Relaxed structures: P63mc AlN(10-10) on Pnnm OsSb2(010)

4 cells of AlN(10-10) on 3 of OsSb2(010), with [1-210] along [100]; the film is strained by −2.7% and −4.1% in the plane and +2.2% along its normal. The learned potential PET-MAD placed the film on the substrate, for up to three pairs of terminations. DFT then relaxed up to 6 Å on each side of the interface, with the rest of the substrate held and the rest of the film rigid, and the same atoms of each slab alone.

The interface (56 Al, 56 N, 21 Os and 42 Sb atoms), relaxed in r2SCAN+rVV10:
175
Lattice="0 5.95 0 -9.6767 0 0 0 0 56" pbc="T T F"
Sb -8.068 4.148 7.386
Sb -4.842 4.148 7.386
Sb -1.617 4.148 7.386
Os -6.453 5.864 8.622
Os -3.227 5.864 8.622
Os -0.002 5.864 8.622
Sb -8.066 1.901 9.341
Sb -4.84 1.901 9.341
Sb -1.615 1.901 9.341
Sb -6.453 4.85 10.917
Sb -3.227 4.85 10.917
Sb -0.002 4.85 10.917
Os -8.067 2.957 11.821
Os -4.841 2.957 11.821
Os -1.616 2.957 11.821
Sb -6.451 1.079 12.774
Sb -3.226 1.079 12.774
Sb 0 1.079 12.774
Sb -8.064 4.054 14.23
Sb -4.838 4.054 14.23
Sb -1.613 4.054 14.23
Os -6.451 0 15.178
Os -3.226 0 15.178
Os 0 0 15.178
Sb -8.064 1.896 16.126
Sb -4.838 1.896 16.126
Sb -1.613 1.896 16.126
Sb -6.451 4.871 17.581
Sb -3.226 4.871 17.581
Sb 0 4.871 17.581
Os -8.064 2.975 18.529
Os -4.838 2.975 18.529
Os -1.613 2.975 18.529
Sb -6.451 1.079 19.478
Sb -3.226 1.079 19.478
Sb 0 1.079 19.478
Sb -8.064 4.054 20.933
Sb -4.838 4.054 20.933
Sb -1.613 4.054 20.933
Os -6.451 0 21.881
Os -3.226 0 21.881
Os 0 0 21.881
Sb -8.064 1.896 22.829
Sb -4.838 1.896 22.829
Sb -1.613 1.896 22.829
Sb -6.451 4.871 24.284
Sb -3.226 4.871 24.284
Sb 0 4.871 24.284
Os -8.079 2.991 25.22
Os -4.863 2.969 25.248
Os -1.607 2.985 25.239
Sb -6.484 1.066 26.168
Sb -3.229 1.09 26.18
Sb -0.028 1.081 26.218
Sb -8.131 4.205 27.544
Sb -4.826 4.15 27.6
Sb -1.644 4.151 27.658
Os -3.327 0.033 28.576
Os -6.43 5.929 28.616
Os -0.056 0.084 28.684
Sb -8.025 1.986 29.148
Sb -4.929 1.936 29.277
Sb -1.637 2.038 29.485
Al -3.562 5.477 31.091
N -5.473 5.462 31.207
N -0.343 5.495 31.209
N -5.154 2.443 31.307
Al -8.197 5.502 31.326
Al -3.307 2.487 31.547
N -0.537 2.485 31.458
Al -8.398 2.5 31.568
Al -5.847 3.973 32.175
Al -1.028 4.077 32.19
N -2.888 0.901 32.314
Al -1.015 0.919 32.278
Al -5.847 0.963 32.254
N -7.704 3.997 32.297
N -2.898 4.089 32.26
N -7.7 1.014 32.353
N -5.305 0.999 34.05
N -5.311 3.971 34.004
N -0.477 4.004 34.025
Al -8.284 0.997 34.12
Al -3.444 0.983 34.087
N -0.467 0.993 34.073
Al -8.287 3.999 34.086
Al -3.445 4.008 34.058
N -7.729 2.504 35.032
Al -5.856 2.494 34.999
N -2.896 2.502 35.011
Al -1.027 2.505 34.993
N -7.717 5.463 35.047
Al -5.854 5.455 35
N -2.893 5.463 35.05
Al -1.03 5.464 35.023
Al -8.285 2.493 36.817
N -5.312 2.493 36.801
Al -3.446 2.493 36.817
N -0.474 2.493 36.801
Al -8.285 5.468 36.817
N -5.312 5.468 36.801
Al -3.446 5.468 36.817
N -0.474 5.468 36.801
N -7.732 1.006 37.774
Al -5.866 1.006 37.758
N -2.894 1.006 37.774
Al -1.028 1.006 37.758
N -7.732 3.981 37.774
Al -5.866 3.981 37.758
N -2.894 3.981 37.774
Al -1.028 3.981 37.758
N -5.312 1.006 39.546
N -0.474 1.006 39.546
N -5.312 3.981 39.546
N -0.474 3.981 39.546
Al -8.285 1.006 39.562
Al -3.446 1.006 39.562
Al -8.285 3.981 39.562
Al -3.446 3.981 39.562
N -7.732 2.494 40.519
Al -5.866 2.493 40.503
N -2.894 2.494 40.519
Al -1.028 2.493 40.503
N -7.732 5.468 40.519
Al -5.866 5.468 40.503
N -2.894 5.468 40.519
Al -1.028 5.468 40.503
Al -8.285 2.493 42.307
N -5.312 2.493 42.291
Al -3.446 2.493 42.307
N -0.474 2.493 42.291
Al -8.285 5.468 42.307
N -5.312 5.468 42.291
Al -3.446 5.468 42.307
N -0.474 5.468 42.291
Al -5.866 1.006 43.249
Al -1.028 1.006 43.249
Al -5.866 3.981 43.249
Al -1.028 3.981 43.249
N -7.732 1.006 43.265
N -2.894 1.006 43.265
N -7.732 3.981 43.265
N -2.894 3.981 43.265
N -5.307 1.004 45.033
N -0.469 1.004 45.033
N -5.307 3.979 45.033
N -0.469 3.979 45.033
Al -8.277 1.005 45.059
Al -3.438 1.005 45.059
Al -8.277 3.98 45.059
Al -3.438 3.98 45.059
N -7.733 2.493 46.011
Al -5.879 2.492 45.954
N -2.894 2.493 46.011
Al -1.041 2.492 45.954
N -7.733 5.468 46.011
Al -5.879 5.467 45.954
N -2.894 5.468 46.011
Al -1.041 5.467 45.954
N -5.289 2.492 47.774
N -0.45 2.492 47.774
N -5.289 5.467 47.774
N -0.45 5.467 47.774
Al -8.265 2.492 47.872
Al -3.427 2.492 47.872
Al -8.265 5.467 47.872
Al -3.427 5.467 47.872
Al -5.99 1.005 48.513
Al -1.152 1.005 48.513
Al -5.99 3.98 48.513
Al -1.152 3.98 48.513
N -7.727 1.004 48.745
N -2.888 1.004 48.745
N -7.727 3.979 48.745
N -2.888 3.979 48.745

The strained slab of P63mc AlN(10-10) alone (56 Al and 56 N atoms), relaxed in r2SCAN+rVV10:
112
Lattice="0 5.95 0 -9.6767 0 0 0 0 30.72" pbc="T T F"
N -5.406 2.518 6.634
N -0.567 2.518 6.634
N -5.406 5.493 6.634
N -0.567 5.493 6.634
Al -8.509 2.518 6.873
Al -3.671 2.518 6.873
Al -8.509 5.493 6.873
Al -3.671 5.493 6.873
Al -5.945 1.03 7.507
Al -1.106 1.03 7.507
Al -5.945 4.005 7.507
Al -1.106 4.005 7.507
N -7.806 1.03 7.617
N -2.967 1.03 7.617
N -7.806 4.005 7.617
N -2.967 4.005 7.617
Al -8.396 1.031 9.432
N -5.413 1.031 9.371
Al -3.557 1.031 9.432
N -0.575 1.031 9.371
Al -8.396 4.006 9.432
N -5.413 4.006 9.371
Al -3.557 4.006 9.432
N -0.575 4.006 9.371
Al -5.956 2.518 10.325
Al -1.118 2.518 10.325
Al -5.956 5.493 10.325
Al -1.118 5.493 10.325
N -7.826 2.518 10.359
N -2.988 2.518 10.359
N -7.826 5.493 10.359
N -2.988 5.493 10.359
Al -8.386 2.519 12.144
N -5.413 2.518 12.128
Al -3.547 2.519 12.144
N -0.575 2.518 12.128
Al -8.386 5.494 12.144
N -5.413 5.494 12.128
Al -3.547 5.494 12.144
N -0.575 5.494 12.128
N -7.833 1.032 13.101
Al -5.967 1.031 13.085
N -2.994 1.032 13.101
Al -1.128 1.031 13.085
N -7.833 4.006 13.101
Al -5.967 4.006 13.085
N -2.994 4.006 13.101
Al -1.128 4.006 13.085
Al -8.386 1.031 14.889
N -5.413 1.031 14.873
Al -3.547 1.031 14.889
N -0.575 1.031 14.873
Al -8.386 4.006 14.889
N -5.413 4.006 14.873
Al -3.547 4.006 14.889
N -0.575 4.006 14.873
N -7.833 2.519 15.847
Al -5.967 2.519 15.831
N -2.994 2.519 15.847
Al -1.128 2.519 15.831
N -7.833 5.494 15.847
Al -5.967 5.494 15.831
N -2.994 5.494 15.847
Al -1.128 5.494 15.831
Al -8.386 2.519 17.635
N -5.413 2.518 17.619
Al -3.547 2.519 17.635
N -0.575 2.518 17.619
Al -8.386 5.494 17.635
N -5.413 5.494 17.619
Al -3.547 5.494 17.635
N -0.575 5.494 17.619
N -7.833 1.032 18.592
Al -5.967 1.031 18.576
N -2.994 1.032 18.592
Al -1.128 1.031 18.576
N -7.833 4.006 18.592
Al -5.967 4.006 18.576
N -2.994 4.006 18.592
Al -1.128 4.006 18.576
Al -8.378 1.031 20.387
N -5.408 1.03 20.361
Al -3.539 1.031 20.387
N -0.57 1.03 20.361
Al -8.378 4.006 20.387
N -5.408 4.005 20.361
Al -3.539 4.006 20.387
N -0.57 4.005 20.361
N -7.834 2.518 21.339
Al -5.98 2.518 21.281
N -2.995 2.518 21.339
Al -1.142 2.518 21.281
N -7.834 5.493 21.339
Al -5.98 5.492 21.281
N -2.995 5.493 21.339
Al -1.142 5.492 21.281
N -5.389 2.517 23.102
N -0.551 2.517 23.102
N -5.389 5.492 23.102
N -0.551 5.492 23.102
Al -8.366 2.518 23.2
Al -3.528 2.518 23.2
Al -8.366 5.492 23.2
Al -3.528 5.492 23.2
Al -6.091 1.03 23.841
Al -1.253 1.03 23.841
Al -6.091 4.005 23.841
Al -1.253 4.005 23.841
N -7.828 1.03 24.072
N -2.989 1.03 24.072
N -7.828 4.005 24.072
N -2.989 4.005 24.072
